Relaxed structures: P63/mmc CuAlO2(10-10) on P4/nmm BaHfN2(001)

2 cells of CuAlO2(10-10) on 4 of BaHfN2(001), with [1-210] along [110]; the film is strained by +3.2% and +2.9% in the plane and −1.5% along its normal. The learned potential PET-MAD placed the film on the substrate, for up to three pairs of terminations. DFT then relaxed up to 6 Å on each side of the interface, with the rest of the substrate held and the rest of the film rigid, and the same atoms of each slab alone.

The interface (32 Al, 24 Ba, 32 Cu, 24 Hf, 48 N and 64 O atoms), relaxed in r2SCAN+rVV10:
224
Lattice="4.1228 4.1228 0 -8.2456 8.2456 0 0 0 57.6" pbc="T T F"
Ba 0.004 2.057 6.698
Ba -4.119 6.18 6.698
Ba 0.004 6.18 6.698
Ba -4.119 10.303 6.698
N -2.068 4.116 7.046
N 2.055 4.116 7.046
N -6.191 8.239 7.046
N -2.068 8.239 7.046
Hf -2.062 4.12 9.01
Hf 2.061 4.12 9.01
Hf -6.185 8.243 9.01
Hf -2.062 8.243 9.01
N 0 4.122 9.73
N 4.123 4.122 9.73
N -2.06 6.182 9.732
N 2.063 6.182 9.732
N -4.123 8.244 9.73
N 0 8.244 9.73
N -6.183 10.305 9.732
N -2.06 10.305 9.732
Hf 0.001 2.061 10.442
Hf -4.122 6.184 10.442
Hf 0.001 6.183 10.442
Hf -4.122 10.306 10.442
N 0 2.061 12.421
N -4.123 6.184 12.421
N 0 6.184 12.421
N -4.123 10.307 12.421
Ba -2.061 4.123 12.638
Ba 2.061 4.123 12.638
Ba -6.184 8.246 12.638
Ba -2.061 8.246 12.638
Ba 0 2.061 15.17
Ba -4.123 6.184 15.17
Ba 0 6.184 15.17
Ba -4.123 10.307 15.17
N -2.061 4.123 15.387
N 2.061 4.123 15.387
N -6.184 8.246 15.387
N -2.061 8.246 15.387
Hf -2.061 4.123 17.367
Hf 2.061 4.123 17.367
Hf -6.184 8.246 17.367
Hf -2.061 8.246 17.367
N 0 0 18.082
N -2.061 2.061 18.082
N 2.061 2.061 18.082
N -4.123 4.123 18.082
N 0 4.123 18.082
N -6.184 6.184 18.082
N -2.061 6.184 18.082
N -4.123 8.246 18.082
Hf 0 2.061 18.797
Hf -4.123 6.184 18.797
Hf 0 6.184 18.797
Hf -4.123 10.307 18.797
N 0 2.061 20.776
N -4.123 6.184 20.776
N 0 6.184 20.776
N -4.123 10.307 20.776
Ba -2.061 4.123 20.994
Ba 2.061 4.123 20.994
Ba -6.184 8.246 20.994
Ba -2.061 8.246 20.994
Ba 0 2.061 23.526
Ba -4.123 6.184 23.526
Ba 0 6.184 23.526
Ba -4.123 10.307 23.526
N -2.061 4.123 23.743
N 2.061 4.123 23.743
N -6.184 8.246 23.743
N -2.061 8.246 23.743
Hf -2.069 4.132 25.717
Hf 2.055 4.127 25.713
Hf -6.187 8.247 25.714
Hf -2.062 8.248 25.728
N -0.003 0.003 26.393
N 2.056 2.061 26.396
N -0.013 4.145 26.402
N 2.041 6.196 26.394
N -4.121 8.254 26.433
N -2.069 10.304 26.438
N -2.054 6.188 26.468
N -0.002 8.241 26.463
Hf -0.009 2.067 27.121
Hf 0.014 6.177 27.148
Hf -4.147 10.33 27.13
Hf -4.139 6.204 27.167
N 0.025 2.002 29.06
N 0.094 6.062 29.131
N -4.163 6.215 29.126
N -4.132 10.308 29.101
Ba -2.09 4.224 29.417
Ba -6.284 8.364 29.448
Ba -2.245 8.47 29.43
Ba 2.118 4.12 29.622
Cu -0.172 6.519 30.822
O 2.49 4.245 32.264
O -0.786 7.429 32.298
O 0.158 2.494 32.502
O -2.549 5.089 32.454
Cu -1.162 3.806 32.554
Al -0.311 0.859 33.197
Al 1.8 2.904 33.23
Al -4.19 4.689 33.222
Al -2.153 6.724 33.242
O -3.972 6.523 33.903
O -6.696 9.261 33.893
Cu -5.343 7.897 34.039
O -1.936 8.614 34.035
Cu -3.279 9.951 34.146
O -4.611 11.276 34.069
O -0.891 1.389 34.864
Cu -2.219 2.764 34.918
O 1.195 3.471 34.88
O -3.609 4.085 34.859
Cu -0.193 4.785 34.926
O -1.533 6.159 34.868
Al 0.868 1.705 35.625
Al 2.949 3.749 35.646
Al -3.288 5.84 35.642
Al -1.241 7.921 35.644
O -5.003 5.521 36.438
Cu -6.352 6.883 36.447
O -2.962 7.561 36.438
O -7.705 8.236 36.445
Cu -4.32 8.915 36.451
O -5.668 10.27 36.45
O 0.151 2.416 37.249
Cu 0.852 5.837 37.245
Cu -1.211 3.773 37.257
O 2.221 4.472 37.256
O -2.578 5.135 37.253
O -0.522 7.205 37.252
Al -0.183 0.685 38.059
Al 1.879 2.746 38.059
Al -4.306 4.807 38.06
Al -2.245 6.869 38.06
O -3.973 6.549 38.867
Cu -5.334 7.902 38.871
O -1.912 8.61 38.867
O -6.698 9.252 38.867
Cu -3.273 9.963 38.871
O -4.636 11.313 38.867
O -0.881 1.395 39.669
Cu -2.243 2.749 39.668
O 1.18 3.457 39.669
O -3.606 4.099 39.671
Cu -0.181 4.81 39.668
O -1.544 6.16 39.671
Al 0.848 1.715 40.476
Al 2.909 3.777 40.476
Al -3.275 5.838 40.477
Al -1.214 7.899 40.477
O -5.004 5.518 41.284
Cu -6.365 6.871 41.287
O -2.942 7.58 41.284
O -7.728 8.221 41.284
Cu -4.304 8.933 41.287
O -5.667 10.282 41.284
O 0.149 2.426 42.086
Cu -1.212 3.78 42.085
O 2.211 4.487 42.086
O -2.575 5.13 42.088
Cu 0.849 5.841 42.085
O -0.513 7.191 42.088
Al -0.183 0.685 42.892
Al 1.879 2.746 42.892
Al -4.306 4.807 42.894
Al -2.245 6.869 42.894
O -3.973 6.549 43.7
Cu -5.334 7.902 43.704
O -1.912 8.61 43.7
O -6.698 9.252 43.7
Cu -3.273 9.963 43.704
O -4.636 11.313 43.7
O -0.881 1.395 44.503
Cu -2.243 2.749 44.502
O 1.18 3.457 44.503
O -3.606 4.099 44.505
Cu -0.181 4.81 44.502
O -1.544 6.16 44.505
Al 0.848 1.715 45.309
Al 2.909 3.777 45.309
Al -3.275 5.838 45.311
Al -1.214 7.899 45.311
O -4.996 5.5 46.114
Cu -6.366 6.871 46.119
O -2.934 7.561 46.114
O -7.738 8.239 46.114
Cu -4.304 8.932 46.119
O -5.676 10.3 46.114
O 0.134 2.43 46.94
Cu -1.212 3.78 46.948
O 2.195 4.491 46.94
O -2.562 5.123 46.942
Cu 0.849 5.841 46.948
O -0.501 7.184 46.942
Al -0.205 0.704 47.736
Al 1.857 2.766 47.736
Al -4.288 4.787 47.737
Al -2.226 6.849 47.737
O -3.984 6.545 48.466
Cu -5.336 7.901 48.465
O -1.923 8.606 48.466
O -6.692 9.252 48.466
Cu -3.275 9.963 48.465
O -4.631 11.314 48.466
Cu -2.245 2.748 49.336
Cu -0.183 4.809 49.336
O -0.868 1.372 49.458
O 1.193 3.434 49.458
O -3.62 4.123 49.46
O -1.559 6.184 49.46
Al 1.024 1.538 50.143
Al 3.085 3.6 50.143
Al -3.453 6.017 50.144
Al -1.392 8.078 50.144
O -5.039 5.541 50.913
Cu -6.368 6.87 50.907
O -2.978 7.603 50.913
O -7.697 8.197 50.909
Cu -4.307 8.931 50.907
O -5.636 10.259 50.909

The strained slab of P63/mmc CuAlO2(10-10) alone (32 Al, 32 Cu and 64 O atoms), relaxed in r2SCAN+rVV10:
128
Lattice="4.1228 4.1228 0 -8.2456 8.2456 0 0 0 32" pbc="T T F"
O 0.093 2.466 6.782
Cu -1.235 3.795 6.809
O 2.154 4.528 6.781
O -2.564 5.123 6.783
Cu 0.826 5.856 6.809
O -0.503 7.184 6.782
Al -0.385 0.883 7.553
Al 1.676 2.945 7.553
Al -4.147 4.644 7.554
Al -2.086 6.706 7.554
O -3.982 6.542 8.235
O -1.921 8.603 8.235
O -6.734 9.293 8.234
O -4.673 11.355 8.234
Cu -5.358 7.918 8.374
Cu -3.297 9.979 8.374
O -0.911 1.409 9.222
Cu -2.266 2.764 9.224
O 1.15 3.471 9.221
O -3.62 4.118 9.223
Cu -0.204 4.825 9.224
O -1.559 6.18 9.222
Al 0.848 1.711 9.949
Al 2.909 3.773 9.95
Al -3.319 5.878 9.95
Al -1.257 7.939 9.951
O -5.042 5.541 10.746
Cu -6.388 6.887 10.747
O -2.981 7.602 10.746
O -7.735 8.233 10.745
Cu -4.327 8.948 10.747
O -5.674 10.294 10.745
O 0.136 2.424 11.571
Cu -1.235 3.795 11.566
O 2.198 4.486 11.571
O -2.607 5.165 11.572
Cu 0.826 5.856 11.566
O -0.545 7.226 11.572
Al -0.205 0.703 12.373
Al 1.857 2.764 12.373
Al -4.328 4.825 12.375
Al -2.267 6.887 12.375
O -3.995 6.567 13.181
Cu -5.356 7.92 13.185
O -1.933 8.628 13.181
O -6.719 9.27 13.181
Cu -3.295 9.981 13.185
O -4.658 11.331 13.181
O -0.903 1.413 13.984
Cu -2.265 2.767 13.983
O 1.158 3.475 13.984
O -3.627 4.117 13.986
Cu -0.203 4.828 13.983
O -1.566 6.178 13.986
Al 0.826 1.733 14.79
Al 2.887 3.795 14.79
Al -3.297 5.856 14.792
Al -1.236 7.917 14.792
O -5.026 5.536 15.598
Cu -6.387 6.889 15.602
O -2.964 7.597 15.598
O -7.75 8.239 15.598
Cu -4.325 8.95 15.602
O -5.689 10.3 15.598
O 0.128 2.444 16.401
Cu -1.234 3.797 16.399
O 2.189 4.505 16.401
O -2.597 5.148 16.402
Cu 0.827 5.859 16.399
O -0.535 7.209 16.402
Al -0.205 0.703 17.207
Al 1.857 2.764 17.207
Al -4.328 4.825 17.208
Al -2.267 6.887 17.208
O -3.995 6.567 18.015
Cu -5.356 7.92 18.019
O -1.933 8.628 18.015
O -6.719 9.27 18.015
Cu -3.295 9.981 18.019
O -4.658 11.331 18.015
O -0.903 1.413 18.817
Cu -2.265 2.767 18.816
O 1.158 3.475 18.817
O -3.627 4.117 18.819
Cu -0.203 4.828 18.816
O -1.566 6.178 18.819
Al 0.826 1.733 19.624
Al 2.887 3.795 19.624
Al -3.297 5.856 19.625
Al -1.236 7.917 19.625
O -5.018 5.518 20.429
Cu -6.388 6.889 20.433
O -2.956 7.579 20.429
O -7.759 8.257 20.428
Cu -4.326 8.95 20.433
O -5.698 10.318 20.428
O 0.112 2.448 21.254
Cu -1.234 3.797 21.262
O 2.173 4.509 21.254
O -2.584 5.141 21.256
Cu 0.827 5.859 21.262
O -0.522 7.202 21.256
Al -0.226 0.722 22.05
Al 1.835 2.783 22.05
Al -4.31 4.805 22.052
Al -2.248 6.866 22.052
O -4.006 6.563 22.781
Cu -5.358 7.919 22.779
O -1.944 8.624 22.781
O -6.714 9.27 22.78
Cu -3.297 9.98 22.779
O -4.652 11.332 22.78
Cu -2.267 2.766 23.65
Cu -0.205 4.827 23.65
O -0.89 1.39 23.772
O 1.172 3.452 23.772
O -3.642 4.141 23.775
O -1.581 6.202 23.775
Al 1.002 1.556 24.457
Al 3.063 3.618 24.457
Al -3.475 6.035 24.459
Al -1.413 8.096 24.459
O -5.061 5.559 25.228
Cu -6.39 6.888 25.221
O -3 7.621 25.228
O -7.719 8.215 25.223
Cu -4.329 8.949 25.221
O -5.658 10.277 25.223
